Relaxed point defects in YSI (R3m)

Each is one defect in a periodic cell, named by the atoms that it adds and removes. Nearby atoms may have rearranged, and its site needn't be the most stable one. Unless it was free, the lattice is the bulk crystal's, which may come from another functional.

F in place of one S atom (FI16S15Y16, charge +1), relaxed in r2SCAN+rVV10:
48
Lattice="8.2901 -4.7863 -6.4697 0 9.5726 -6.4697 8.2901 4.7863 6.4697" pbc="T T T"
I 8.294 2.398 -10.908
I 6.228 5.977 -10.907
I 10.357 5.974 -10.909
S 8.291 -2.379 -7.626
S 6.26 1.264 -7.61
S 10.321 1.264 -7.608
S 4.23 4.781 -7.61
S 12.353 4.782 -7.609
S 6.264 8.302 -7.608
S 10.32 8.303 -7.607
S 2.089 8.364 -7.627
S 14.492 8.363 -7.629
F 8.291 4.796 -6.972
Y 4.139 2.387 -6.459
Y 8.29 2.421 -6.422
Y 6.251 5.962 -6.427
Y 10.333 5.963 -6.427
I 4.168 -0.006 -4.406
I 8.295 0.036 -4.436
I 12.414 -0.003 -4.406
I 2.084 3.606 -4.406
I 6.23 3.594 -4.381
I 10.356 3.591 -4.385
I 14.499 3.603 -4.406
I 4.179 7.159 -4.437
I 8.292 7.172 -4.389
I 12.401 7.162 -4.437
I 6.205 10.75 -4.404
I 10.382 10.748 -4.404
S 4.149 2.391 -1.159
S 12.434 2.391 -1.156
S 8.291 9.567 -1.155
S 8.291 2.389 -1.135
S 6.216 5.981 -1.134
S 10.368 5.981 -1.132
Y 4.167 -0.01 -0.044
Y 8.292 0.013 0.011
Y 12.418 -0.01 -0.042
Y 2.078 3.607 -0.042
Y 6.214 3.585 0.004
Y 10.368 3.585 0.005
Y 14.506 3.608 -0.041
Y 4.155 7.171 0.008
Y 8.292 7.183 0.004
Y 6.201 10.755 -0.041
Y 10.382 10.754 -0.043
I 8.291 4.785 2.054
Y 8.29 4.782 6.416

F in place of one S atom (FI16S15Y16, charge -1), relaxed in r2SCAN+rVV10:
48
Lattice="8.2901 -4.7863 -6.4697 0 9.5726 -6.4697 8.2901 4.7863 6.4697" pbc="T T T"
I 8.291 2.343 -10.855
I 6.214 5.918 -10.864
I 10.367 5.918 -10.863
S 8.292 -2.539 -7.667
S 6.157 1.215 -7.681
S 10.426 1.212 -7.681
S 4.221 4.789 -7.589
S 12.363 4.79 -7.59
S 2.076 8.325 -7.61
S 6.222 8.334 -7.599
S 10.36 8.334 -7.603
S 14.506 8.324 -7.611
F 8.293 5.337 -7.142
Y 6.387 -1.155 -6.453
Y 10.195 -1.157 -6.45
Y 4.172 2.37 -6.45
Y 12.412 2.369 -6.457
Y 2.098 5.945 -6.471
Y 8.292 1.906 -6.358
Y 6.271 5.984 -6.438
Y 10.311 5.985 -6.442
I 6.291 3.555 -4.46
I 10.294 3.556 -4.461
I 4.168 -0.014 -4.4
I 12.417 -0.008 -4.401
I 2.077 3.575 -4.39
I 14.506 3.574 -4.392
I 4.181 7.159 -4.425
I 8.295 7.239 -4.362
I 12.401 7.156 -4.426
I 6.221 10.759 -4.436
I 10.366 10.756 -4.433
I 8.292 -0.149 -4.143
S 4.084 2.406 -1.123
S 8.292 2.423 -1.15
S 12.5 2.405 -1.119
S 6.217 5.988 -1.135
S 10.369 5.986 -1.134
S 8.292 9.558 -1.138
Y 8.292 0.024 -0.053
Y 4.134 0.002 -0.039
Y 12.447 0.001 -0.04
Y 6.171 3.582 -0.033
Y 10.411 3.582 -0.03
Y 8.293 7.17 0.01
Y 6.196 10.731 -0.002
Y 8.291 14.31 0.009
I 8.291 4.76 2.036

F in place of one S atom (FI16S15Y16, charge -3), relaxed in r2SCAN+rVV10:
48
Lattice="8.2901 -4.7863 -6.4697 0 9.5726 -6.4697 8.2901 4.7863 6.4697" pbc="T T T"
I 6.18 5.993 -10.873
I 10.314 6.021 -10.883
I 8.233 2.441 -10.849
S 4.108 4.716 -7.739
S 12.455 4.799 -7.664
S 1.973 8.424 -7.659
S 6.257 8.403 -7.746
S 8.265 -2.373 -7.625
S 6.267 1.235 -7.605
S 10.321 1.238 -7.64
S 10.379 8.285 -7.63
S 14.48 8.378 -7.63
F 8.828 4.504 -7.165
Y 6.211 -1.135 -6.478
Y 10.386 5.922 -6.453
Y 8.257 9.523 -6.516
Y 12.399 9.559 -6.475
Y 4.148 2.474 -6.445
Y 8.298 2.459 -6.415
Y 2.197 6.087 -6.399
Y 5.79 6.205 -6.381
Y 4.125 9.374 -6.425
I 8.231 7.117 -4.51
I 4.141 0.004 -4.397
I 8.303 0.033 -4.433
I 12.447 -0.006 -4.445
I 2.075 3.605 -4.394
I 10.436 3.563 -4.378
I 14.518 3.588 -4.439
I 6.213 3.673 -4.45
I 12.41 7.143 -4.434
I 10.337 10.746 -4.432
I 6.234 10.754 -4.449
I 4.032 7.24 -4.144
S 8.304 2.378 -1.178
S 6.281 5.975 -1.178
S 10.39 5.957 -1.161
S 4.127 2.299 -1.137
S 12.45 2.382 -1.134
S 8.346 9.588 -1.148
Y 2.097 3.619 -0.065
Y 6.175 3.57 -0.084
Y 4.174 7.16 -0.06
Y 16.558 0.016 -0.009
Y 10.358 3.596 -0.016
Y 8.341 7.229 -0.02
Y 6.266 10.769 -0.026
I 8.264 4.767 2.02

F in place of one S atom (FI16S15Y16, charge -2, atomic moments summing to 0.6 μB), loosely relaxed in r2SCAN+rVV10:
48
Lattice="8.2901 -4.7863 -6.4697 0 9.5726 -6.4697 8.2901 4.7863 6.4697" pbc="T T T"
Y 8.293 4.758 -12.9
I 8.288 2.344 -10.841
I 6.21 5.914 -10.835
I 10.37 5.918 -10.829
S 6.15 1.193 -7.704
S 10.44 1.196 -7.725
S 8.292 -2.53 -7.637
S 4.206 4.8 -7.587
S 12.382 4.804 -7.594
S 2.07 8.336 -7.587
S 6.211 8.341 -7.59
S 10.369 8.334 -7.593
S 14.513 8.337 -7.586
F 8.296 5.409 -7.166
Y 4.204 2.373 -6.459
Y 12.377 2.37 -6.462
Y 14.482 5.945 -6.467
Y 2.102 5.951 -6.456
Y 6.393 -1.135 -6.412
Y 10.191 -1.129 -6.41
Y 8.303 1.904 -6.373
Y 6.268 5.978 -6.42
Y 10.312 5.969 -6.423
I 6.294 3.552 -4.455
I 10.295 3.551 -4.452
I 4.152 -0.001 -4.397
I 12.427 0.002 -4.4
I 2.08 3.569 -4.402
I 14.512 3.568 -4.398
I 4.182 7.163 -4.418
I 8.29 7.25 -4.36
I 12.412 7.159 -4.418
I 6.225 10.769 -4.427
I 10.356 10.771 -4.423
I 8.287 -0.147 -4.12
S 4.077 2.404 -1.123
S 8.288 2.44 -1.15
S 12.51 2.402 -1.118
S 6.214 6.003 -1.148
S 10.375 5.997 -1.143
S 8.298 9.574 -1.133
Y 8.293 0.031 -0.053
Y 4.133 0.018 -0.021
Y 12.438 0.011 -0.024
Y 6.153 3.589 -0.044
Y 10.419 3.578 -0.05
Y 8.29 7.17 -0.013
I 8.299 4.772 2.022

F in place of one S atom (FI16S15Y16, atomic moments summing to 0.6 μB), relaxed in r2SCAN+rVV10:
48
Lattice="8.2901 -4.7863 -6.4697 0 9.5726 -6.4697 8.2901 4.7863 6.4697" pbc="T T T"
I 8.294 2.346 -10.866
I 6.217 5.925 -10.869
I 10.365 5.926 -10.87
S 6.166 1.189 -7.661
S 10.419 1.189 -7.661
S 8.292 -2.501 -7.639
S 4.228 4.792 -7.594
S 12.356 4.792 -7.593
S 2.087 8.332 -7.611
S 6.235 8.349 -7.596
S 10.348 8.349 -7.598
S 14.495 8.333 -7.612
F 8.292 5.289 -7.114
Y 6.31 -1.194 -6.471
Y 10.272 -1.194 -6.47
Y 4.158 2.378 -6.466
Y 6.282 5.992 -6.443
Y 10.301 5.993 -6.444
Y 8.292 1.941 -6.346
I 6.293 3.563 -4.464
I 10.292 3.563 -4.467
I 4.168 -0.014 -4.408
I 12.414 -0.011 -4.406
I 2.092 3.576 -4.396
I 14.495 3.58 -4.398
I 4.182 7.157 -4.429
I 8.292 7.237 -4.355
I 12.399 7.155 -4.427
I 6.216 10.766 -4.415
I 10.371 10.767 -4.414
I 8.291 -0.162 -4.195
S 4.108 2.396 -1.136
S 8.291 2.412 -1.145
S 12.474 2.395 -1.134
S 6.218 5.985 -1.141
S 10.367 5.985 -1.139
S 8.291 9.562 -1.135
Y 4.143 0.001 -0.027
Y 8.292 0.032 -0.011
Y 12.439 -0.001 -0.027
Y 6.19 3.588 -0.019
Y 10.391 3.588 -0.018
Y 4.137 7.163 0.002
Y 8.292 7.17 0.008
Y 6.195 10.733 -0.01
Y 10.389 10.731 -0.011
Y 8.291 14.298 -0.007
I 8.293 4.771 2.048

F in place of one S atom (FI16S15Y16, charge +1), relaxed in HSE06:
48
Lattice="8.2901 -4.7863 -6.4697 0 9.5726 -6.4697 8.2901 4.7863 6.4697" pbc="T T T"
I 8.291 2.394 -10.945
I 6.224 5.976 -10.94
I 10.36 5.978 -10.942
S 8.292 -2.378 -7.615
S 6.264 1.266 -7.58
S 10.319 1.266 -7.581
S 4.233 4.784 -7.581
S 12.35 4.784 -7.582
S 6.262 8.299 -7.581
S 10.321 8.3 -7.581
S 2.09 8.363 -7.614
S 14.492 8.363 -7.614
F 8.291 4.794 -6.95
Y 4.141 2.388 -6.456
Y 8.292 9.581 -6.454
Y 8.292 2.423 -6.412
Y 6.251 5.965 -6.415
Y 10.333 5.965 -6.415
I 8.292 0.043 -4.465
I 4.183 7.156 -4.467
I 12.4 7.154 -4.466
I 4.171 -0.006 -4.438
I 12.414 -0.006 -4.438
I 2.084 3.607 -4.438
I 6.225 3.59 -4.393
I 10.359 3.59 -4.393
I 14.5 3.607 -4.439
I 8.292 7.175 -4.393
I 6.204 10.748 -4.436
I 10.379 10.748 -4.437
S 4.151 2.392 -1.133
S 8.292 2.383 -1.112
S 12.432 2.392 -1.132
S 6.212 5.983 -1.11
S 10.371 5.983 -1.11
S 8.291 9.563 -1.13
Y 4.163 -0.01 -0.043
Y 12.42 -0.011 -0.043
Y 2.074 3.606 -0.043
Y 6.219 3.588 0.005
Y 10.365 3.588 0.005
Y 14.509 3.606 -0.043
Y 4.153 7.174 0.013
Y 8.292 7.177 0.006
Y 6.202 10.757 -0.044
Y 10.381 10.758 -0.044
I 8.292 4.782 2.045
Y 8.291 4.785 6.41

F in place of one S atom (FI16S15Y16, atomic moments summing to 0.6 μB), loosely relaxed in HSE06:
48
Lattice="8.2901 -4.7863 -6.4697 0 9.5726 -6.4697 8.2901 4.7863 6.4697" pbc="T T T"
I 10.373 5.992 -10.955
I 8.261 2.414 -10.89
I 6.226 5.952 -10.894
S 8.282 -2.394 -7.602
S 6.255 1.146 -7.628
S 10.268 1.316 -7.566
S 4.103 4.841 -7.629
S 12.373 4.8 -7.568
S 6.266 8.229 -7.574
S 10.349 8.302 -7.575
S 2.065 8.368 -7.609
S 14.494 8.366 -7.59
F 8.496 4.84 -6.937
Y 6.222 -1.191 -6.465
Y 10.339 -1.132 -6.536
Y 12.411 2.387 -6.473
Y 4.277 2.469 -6.496
Y 14.494 5.977 -6.475
Y 8.274 9.545 -6.488
Y 12.422 9.562 -6.478
Y 8.139 2.553 -6.442
Y 6.24 5.785 -6.429
Y 10.377 5.985 -6.361
I 12.419 -0.015 -4.457
I 8.294 0.067 -4.472
I 2.086 3.589 -4.45
I 4.193 7.144 -4.471
I 6.202 10.752 -4.469
I 10.356 10.763 -4.458
I 4.149 0.012 -4.448
I 10.364 3.572 -4.39
I 14.505 3.591 -4.446
I 8.27 7.172 -4.4
I 12.439 7.175 -4.401
I 6.204 3.582 -4.259
S 4.129 2.383 -1.121
S 8.297 2.375 -1.114
S 12.441 2.374 -1.113
S 6.209 5.995 -1.115
S 10.422 6.017 -1.095
S 8.273 9.579 -1.114
Y 4.182 -0.05 -0.07
Y 6.213 3.589 -0.035
Y 10.375 3.612 -0.022
Y 8.314 7.176 -0.016
Y 10.356 10.775 0.002
I 8.284 4.775 2.015
Y 8.293 4.788 6.44

F in place of one S atom (FI16S15Y16, charge -1), relaxed in HSE06:
48
Lattice="8.2901 -4.7863 -6.4697 0 9.5726 -6.4697 8.2901 4.7863 6.4697" pbc="T T T"
I 8.292 2.324 -10.875
I 6.216 5.914 -10.878
I 10.369 5.914 -10.878
S 6.135 1.21 -7.673
S 10.447 1.208 -7.672
S 8.291 -2.571 -7.647
S 4.216 4.793 -7.563
S 12.367 4.793 -7.566
S 2.076 8.319 -7.577
S 6.209 8.345 -7.58
S 10.372 8.346 -7.582
S 14.506 8.319 -7.578
F 8.292 5.345 -7.144
Y 4.177 2.368 -6.451
Y 12.408 2.367 -6.456
Y 2.1 5.944 -6.459
Y 14.484 5.944 -6.46
Y 10.305 5.989 -6.451
Y 6.429 -1.143 -6.439
Y 10.153 -1.145 -6.438
Y 8.291 1.859 -6.376
Y 6.278 5.988 -6.448
I 6.307 3.558 -4.494
I 10.28 3.559 -4.498
I 4.192 7.159 -4.45
I 12.393 7.158 -4.452
I 6.224 10.757 -4.469
I 10.357 10.754 -4.469
I 4.167 -0.015 -4.429
I 12.418 -0.014 -4.43
I 2.077 3.578 -4.415
I 14.508 3.575 -4.416
I 8.292 7.257 -4.39
I 8.29 -0.155 -4.129
S 4.074 2.412 -1.091
S 8.292 2.427 -1.127
S 12.509 2.41 -1.088
S 6.22 5.993 -1.112
S 10.366 5.992 -1.111
S 8.292 9.558 -1.1
Y 8.291 0.027 -0.069
Y 4.124 0.019 -0.035
Y 12.458 0.017 -0.035
Y 6.165 3.586 -0.035
Y 10.418 3.585 -0.033
Y 8.293 7.164 0.022
Y 8.291 14.306 0.026
I 8.293 4.754 2.012

F in place of one S atom (FI16S15Y16, charge -2, atomic moments summing to 0.5 μB), relaxed in HSE06:
48
Lattice="8.2901 -4.7863 -6.4697 0 9.5726 -6.4697 8.2901 4.7863 6.4697" pbc="T T T"
Y 8.287 4.748 -12.862
I 6.187 5.933 -10.865
I 8.313 2.341 -10.819
I 10.378 5.917 -10.822
S 10.503 1.083 -7.726
S 6.186 1.235 -7.655
S 8.299 -2.555 -7.598
S 4.185 4.808 -7.567
S 12.462 4.842 -7.621
S 10.362 8.273 -7.57
S 14.53 8.334 -7.552
S 6.177 8.387 -7.595
S 2.073 8.34 -7.535
F 8.173 5.417 -7.227
Y 4.192 2.382 -6.469
Y 12.292 2.447 -6.478
Y 10.256 5.768 -6.478
Y 6.233 6.04 -6.458
Y 6.44 -1.107 -6.414
Y 10.174 -1.14 -6.374
Y 8.406 1.937 -6.421
Y 14.478 5.947 -6.433
Y 2.093 5.961 -6.417
I 6.331 3.587 -4.529
I 12.367 7.133 -4.464
I 6.245 10.777 -4.465
I 10.356 10.762 -4.484
I 4.164 -0.009 -4.445
I 12.433 0.006 -4.429
I 10.304 3.527 -4.372
I 2.088 3.567 -4.413
I 14.503 3.569 -4.406
I 4.186 7.173 -4.412
I 8.288 7.237 -4.418
I 8.293 -0.095 -4.128
S 4.088 2.405 -1.084
S 8.286 2.431 -1.124
S 12.527 2.394 -1.068
S 6.201 6.026 -1.102
S 10.367 6.007 -1.111
S 8.309 9.579 -1.077
Y 8.311 0.001 -0.103
Y 12.423 -0.03 -0.053
Y 10.42 3.584 -0.068
Y 4.122 0.047 0.013
Y 6.153 3.623 -0.041
Y 8.267 7.173 0.013
I 8.31 4.764 2.005
